Relaxed surfaces of Tm3B49C7 (P1)

Miller indices refer to the conventional cell with roughly a = 7.0 Å, b = 7.0 Å, c = 11.4 Å, alpha = 115.3°, beta = 115.3°, gamma = 69.8°. A slab's termination, or an adsorbate's site, needn't be the most stable one. Unless it was free, the lattice is the bulk crystal's, which may come from another functional.

A (11-2) slab (147 B, 21 C and 9 Tm atoms), relaxed in r2SCAN with the first 62 atoms held:
177
Lattice="7.9881 0 0 -0.0006 11.1987 0 0 0 30.2661" pbc="T T F"
Tm 5.046 0.005 12.585
Tm 6.827 3 12.632
Tm 6.831 8.206 12.642
C 1.05 2.802 13.523
B 4.194 2.809 13.468
C 2.954 5.605 13.486
B 7.781 5.608 13.468
C 1.067 8.399 13.509
B 4.21 8.393 13.466
B 7.788 11.192 13.462
C 2.952 11.196 13.591
B 2.562 2.812 14.179
B 3.588 4.297 14.243
B 1.447 5.611 14.156
B 3.606 6.911 14.245
B 2.581 8.389 14.177
B 1.44 11.189 14.186
B 3.568 1.343 14.312
B 0.414 1.446 14.274
B 0.421 4.169 14.293
B 0.432 7.056 14.301
B 0.425 9.732 14.284
B 3.587 9.853 14.314
B 6.717 0.905 14.533
B 5.259 1.897 14.545
B 5.258 3.725 14.54
B 6.702 4.71 14.544
B 5.279 7.486 14.537
B 5.281 9.298 14.541
B 6.724 10.275 14.538
B 6.712 6.513 14.552
B 1.273 0.879 15.72
B 2.707 1.89 15.739
B 2.715 3.731 15.716
B 1.285 4.731 15.715
B 1.291 6.535 15.723
B 2.721 7.496 15.706
B 2.711 9.284 15.73
B 1.278 10.255 15.728
B 4.394 1.347 15.989
B 7.603 1.42 15.971
B 7.609 4.185 15.971
B 4.397 4.269 15.969
B 4.425 6.951 15.959
B 7.597 7.101 16.012
B 7.592 9.696 16.012
B 4.421 9.837 15.978
B 5.368 2.805 16.079
B 6.573 5.616 16.081
B 5.441 8.397 16.103
B 6.57 11.185 16.081
C 5.052 -0.001 16.742
C 5.054 5.603 16.745
B 3.769 2.808 16.795
B 6.886 2.802 16.805
B 0.222 5.632 16.791
B 3.793 8.394 16.796
C 6.948 8.4 16.77
B 0.215 11.169 16.79
Tm 1.057 2.807 17.577
Tm 2.837 5.801 17.624
Tm 2.841 11.008 17.634
Tm 3.023 5.199 7.646
B 3.752 2.898 8.429
B 0.263 5.577 8.479
B 0.166 0.016 8.687
C 4.998 5.586 8.691
B 3.817 8.392 8.66
C 5.003 0.028 8.88
C 6.929 2.821 8.922
C 6.963 8.385 8.874
B 6.559 5.593 9.125
B 6.525 0.009 9.204
B 5.387 2.828 9.184
B 7.628 7.038 9.247
B 5.433 8.387 9.181
B 4.341 1.387 9.251
B 7.593 1.49 9.318
B 7.628 4.154 9.288
B 4.391 6.902 9.327
B 7.598 9.718 9.302
B 4.36 9.882 9.293
B 4.407 4.279 9.412
B 1.308 0.942 9.507
B 2.694 1.935 9.508
B 1.318 6.482 9.514
B 2.708 7.464 9.531
B 2.679 9.3 9.512
B 1.308 10.295 9.506
B 2.727 3.716 9.599
B 1.32 4.702 9.553
B 5.252 1.925 10.726
B 6.721 4.717 10.729
B 6.725 6.495 10.71
B 5.259 9.274 10.737
B 6.7 0.925 10.773
B 5.274 3.753 10.785
B 5.274 7.447 10.761
B 6.705 10.277 10.764
B 3.584 1.393 10.972
B 0.417 1.468 11.002
B 0.455 4.164 10.996
B 3.587 6.897 11.049
B 0.449 7.041 10.972
B 0.416 9.74 10.991
B 3.583 9.813 10.99
B 1.385 0.006 11.068
B 2.572 2.818 11.103
B 3.594 4.296 11.079
B 1.463 5.606 11.122
B 2.563 8.379 11.082
C 1.054 8.398 11.737
B 2.891 0.006 11.805
C 1.056 2.805 11.764
B 4.203 2.823 11.807
C 2.952 5.603 11.802
B 7.8 5.608 11.784
B 4.203 8.373 11.782
B 7.769 11.196 11.786
C 6.96 8.404 18.447
B 0.216 0.006 18.463
C 5.066 0.002 18.512
B 3.811 2.806 18.475
B 0.215 5.6 18.461
C 5.057 5.604 18.499
B 3.812 8.405 18.459
C 6.96 2.799 18.596
B 6.571 5.622 19.14
B 5.468 8.405 19.12
B 5.463 2.798 19.198
B 4.449 6.977 19.243
B 7.584 7.088 19.185
B 7.602 9.714 19.184
B 6.579 11.184 19.17
B 4.453 1.347 19.277
B 7.562 1.449 19.318
B 7.543 4.158 19.312
B 4.442 4.251 19.251
B 4.462 9.838 19.288
B 1.284 0.902 19.533
B 2.74 1.888 19.518
B 2.731 3.726 19.529
B 1.267 6.531 19.531
B 2.738 7.499 19.546
B 2.747 9.295 19.549
B 1.295 10.271 19.49
B 1.259 4.713 19.577
B 5.31 3.687 20.741
B 6.69 4.735 20.742
B 6.72 6.541 20.662
B 5.321 7.539 20.676
B 5.332 9.292 20.727
B 6.738 10.284 20.686
B 6.704 0.869 20.774
B 5.328 1.874 20.782
B 0.38 7.095 20.915
B 0.439 9.725 20.882
B 3.635 1.324 20.975
B 0.372 1.439 21.007
B 0.337 4.169 21.028
B 3.658 4.179 20.982
B 3.675 7.048 20.967
B 3.655 9.83 21.011
B 2.573 2.784 21.089
B 1.301 5.626 21.136
B 2.58 8.413 21.126
B 1.429 11.188 21.083
C 1.021 2.806 21.376
B 2.928 5.619 21.377
C 2.973 11.178 21.352
C 1.032 8.405 21.54
B 4.215 2.774 21.731
B 7.789 11.131 21.787
B 7.672 5.7 21.872
B 4.345 8.358 21.898
Tm 5.157 5.705 22.498
Tm 7.019 8.619 22.568

A (11-2) slab (147 B, 21 C and 9 Tm atoms), relaxed in r2SCAN with the first 66 atoms held:
177
Lattice="7.9881 0 0 -0.0006 11.1987 0 0 0 29.5039" pbc="T T F"
C 2.95 5.598 11.835
B 2.887 0.001 11.87
B 7.759 0.007 11.859
B 4.212 2.831 11.856
B 7.783 5.593 11.861
B 4.205 8.367 11.855
Tm 5.046 0.005 12.642
Tm 6.827 3 12.689
Tm 6.831 8.206 12.699
B 4.194 2.809 13.525
C 2.954 5.605 13.543
B 7.781 5.608 13.525
B 4.21 8.393 13.523
B 7.788 11.192 13.518
C 1.05 2.802 13.579
C 1.067 8.399 13.566
C 2.952 11.196 13.647
B 2.562 2.812 14.235
B 1.447 5.611 14.212
B 2.581 8.389 14.233
B 1.44 11.189 14.243
B 0.414 1.446 14.331
B 0.421 4.169 14.35
B 3.588 4.297 14.3
B 3.606 6.911 14.301
B 0.425 9.732 14.34
B 3.568 1.343 14.368
B 0.432 7.056 14.358
B 3.587 9.853 14.371
B 6.717 0.905 14.589
B 5.259 1.897 14.602
B 5.258 3.725 14.597
B 6.702 4.71 14.601
B 6.712 6.513 14.608
B 5.279 7.486 14.594
B 5.281 9.298 14.597
B 6.724 10.275 14.595
B 1.273 0.879 15.776
B 2.707 1.89 15.795
B 2.715 3.731 15.773
B 1.285 4.731 15.772
B 1.291 6.535 15.779
B 2.721 7.496 15.763
B 2.711 9.284 15.787
B 1.278 10.255 15.785
B 4.394 1.347 16.046
B 7.603 1.42 16.028
B 7.609 4.185 16.028
B 4.397 4.269 16.026
B 4.425 6.951 16.015
B 4.421 9.837 16.035
B 5.368 2.805 16.136
B 6.573 5.616 16.138
B 7.597 7.101 16.068
B 7.592 9.696 16.069
B 6.57 11.185 16.138
B 5.441 8.397 16.16
C 5.052 -0.001 16.799
B 0.222 5.632 16.848
C 5.054 5.603 16.801
C 6.948 8.4 16.827
B 0.215 11.169 16.847
B 3.769 2.808 16.851
B 6.886 2.802 16.862
B 3.793 8.394 16.853
Tm 1.057 2.807 17.634
Tm 2.959 0.231 7.748
Tm 2.989 5.397 7.748
Tm 0.968 8.401 7.766
B 3.748 2.816 8.442
B 0.297 5.66 8.422
B 3.708 8.38 8.43
B 0.268 11.137 8.419
C 4.983 0.01 8.75
C 5.009 5.592 8.756
C 6.957 8.392 8.769
C 6.96 2.807 8.986
B 5.405 2.812 9.235
B 6.559 5.604 9.18
B 5.409 8.39 9.173
B 6.527 11.196 9.174
B 7.611 1.421 9.301
B 7.636 4.182 9.298
B 4.383 6.937 9.343
B 4.371 9.842 9.318
B 4.399 1.361 9.386
B 4.408 4.263 9.407
B 7.587 7.044 9.362
B 7.56 9.75 9.362
B 1.284 0.881 9.579
B 2.717 1.916 9.601
B 2.729 3.712 9.609
B 1.312 4.728 9.577
B 1.289 6.505 9.613
B 2.715 7.492 9.599
B 2.705 9.283 9.587
B 1.261 10.284 9.613
B 6.71 0.901 10.77
B 5.272 1.919 10.793
B 5.28 3.743 10.804
B 6.72 4.719 10.759
B 6.713 6.502 10.784
B 5.26 7.466 10.777
B 5.248 9.273 10.767
B 6.701 10.272 10.801
B 0.423 1.446 11.033
B 0.454 4.17 11.025
B 3.589 9.802 11.048
B 3.594 1.395 11.059
B 3.586 4.291 11.101
B 3.581 6.913 11.093
B 0.428 7.033 11.069
B 0.394 9.746 11.078
B 2.574 2.817 11.155
B 1.451 5.612 11.179
B 2.57 8.384 11.171
B 1.374 11.184 11.152
C 1.052 2.802 11.794
C 1.052 8.397 11.822
Tm 2.851 5.793 17.671
Tm 2.845 11.026 17.663
B 3.806 2.804 18.523
B 0.215 5.602 18.537
B 3.801 8.392 18.524
C 6.955 8.399 18.524
B 0.202 11.193 18.521
C 5.061 0 18.55
C 6.952 2.798 18.644
C 5.053 5.598 18.577
B 5.453 2.784 19.239
B 6.556 5.605 19.24
B 5.461 8.413 19.194
B 6.563 11.192 19.22
B 4.434 1.34 19.3
B 7.564 1.456 19.345
B 4.437 4.248 19.327
B 4.452 6.96 19.337
B 7.569 7.087 19.274
B 7.581 9.711 19.259
B 4.446 9.847 19.308
B 7.55 4.142 19.36
B 1.271 0.903 19.55
B 2.733 1.873 19.541
B 2.728 9.314 19.545
B 1.274 10.283 19.536
B 2.733 3.707 19.569
B 1.27 4.695 19.596
B 1.274 6.514 19.584
B 2.728 7.5 19.576
B 6.683 0.888 20.802
B 5.315 1.859 20.803
B 5.319 3.673 20.797
B 6.655 4.686 20.817
B 6.67 6.537 20.78
B 5.337 7.536 20.773
B 5.332 9.328 20.78
B 6.697 10.283 20.764
B 3.609 1.298 21.005
B 0.382 1.472 21.034
B 0.353 4.122 21.039
B 3.659 4.196 21.022
B 3.677 7.006 21.023
B 0.359 7.084 20.985
B 0.388 9.716 20.976
B 3.623 9.895 20.999
B 2.555 2.778 21.111
B 2.581 8.421 21.096
B 1.444 11.192 21.118
B 1.342 5.605 21.17
C 1.045 8.402 21.404
C 1.028 2.795 21.459
B 2.966 5.606 21.462
C 2.955 11.192 21.454
B 4.182 2.761 21.637
B 7.763 5.619 21.65
B 4.208 8.438 21.631
B 7.815 11.177 21.636

A (001) slab (98 B, 14 C and 6 Tm atoms), relaxed in r2SCAN with the first 59 atoms held:
118
Lattice="6.9775 0 0 2.4098 6.5533 0 0 0 33.8957" pbc="T T F"
B 3.767 1.057 12.534
B 4.781 6.479 12.515
C 5.173 4.906 12.85
B 8.321 5.317 12.756
B 0.932 0.908 12.865
B 3.189 2.738 12.895
B 1.452 2.575 13.129
Tm 5.747 2.595 13.106
B 4.975 0.152 13.382
B 6.629 5.138 13.633
B 6.709 0.065 13.659
B 2.482 1.229 13.724
C 3.922 4.017 13.708
B 7.995 4.032 13.982
B 2.575 4.929 14.021
B 5.704 0.653 14.976
B 6.564 6.33 14.952
C 2.866 0.723 15.249
B 4.3 3.479 15.252
B 6.984 4.625 15.309
B 2.482 6.123 15.325
B 1.753 4.534 15.58
Tm 0.953 1.941 15.748
B 5.303 2.122 15.848
B 3.57 1.963 16.069
B 5.82 3.777 16.132
B 4.043 6.337 16.122
B 7.798 5.94 16.178
B 2.993 3.622 16.439
B 4.393 4.731 16.48
B 4.64 1.484 17.416
B 6.022 2.632 17.465
B 1.178 0.348 17.736
C 7.441 6.466 17.728
B 3.198 2.467 17.761
B 5.457 4.289 17.81
B 3.724 4.13 18.035
B 7.24 1.738 18.337
Tm 8.148 4.263 18.337
B 6.491 0.163 18.543
B 2.002 1.655 18.597
C 6.172 5.588 18.594
B 4.696 2.773 18.68
B 3.297 5.593 18.892
B 4.834 6.507 18.93
B 6.385 1.34 19.868
B 0.989 2.252 19.907
C 5.042 2.241 20.19
B 6.51 5.057 20.154
B 9.248 6.192 20.202
B 2.385 1.175 20.259
B 4.02 6.109 20.461
B 7.522 3.686 20.753
C 3.82 1.384 21.021
B 5.736 3.519 20.958
B 8.05 5.36 21.003
B 0.672 0.984 21.057
B 5.22 5.199 21.317
B 6.614 6.368 21.345
B 3.921 6.152 7.85
B 2.546 4.902 7.887
B 0.967 1.127 8.135
B 8.113 6.027 8.103
B 5.934 3.807 8.229
C 2.784 3.47 8.258
B 6.21 0.984 8.352
Tm 3.581 1.057 8.373
B 5.094 5.182 8.554
C 1.649 2.517 8.836
B 4.316 3.574 8.815
B 6.891 5.089 8.752
B 2.604 6.205 9.036
B 5.748 2.418 9.13
B 7.298 3.38 9.164
B 5.882 5.685 10.122
B 4.296 4.772 10.158
B 2.003 1.912 10.381
B 4.743 3.056 10.462
B 7.283 4.61 10.471
C 2.954 5.635 10.499
B 6.5 2.978 10.698
B 3.03 0.566 10.961
B 1.246 0.385 11.206
B 3.55 2.228 11.245
B 5.581 4.404 11.282
C 8.712 4.799 11.265
B 7.698 2.066 11.552
B 2.111 3.23 11.581
B 6.869 3.057 22.278
B 8.26 4.188 22.308
B 3.431 1.909 22.531
C 7.259 1.487 22.598
B 5.427 4.04 22.625
B 7.687 5.878 22.648
Tm 3.26 5.728 22.914
B 5.953 5.698 22.909
B 2.486 3.272 23.145
C 6.01 0.618 23.408
B 1.736 1.695 23.402
B 4.24 3.205 23.418
B 6.967 4.36 23.502
B 3.12 0.609 23.748
B 4.691 1.51 23.754
B 1.686 2.881 24.725
B 3.222 3.81 24.741
B 6.369 0.033 24.921
C 7.358 3.78 25.049
B 2.089 1.166 25.116
B 4.606 2.704 25.112
B 3.891 1.063 25.335
B 2.819 5.27 25.497
Tm 5.453 5.228 25.599
B 3.033 2.441 25.67
B 6.273 2.747 25.65
B 8.015 5.141 25.724
B 0.896 0.218 25.788
B 5.066 0.093 26.129
B 6.41 1.176 26.212
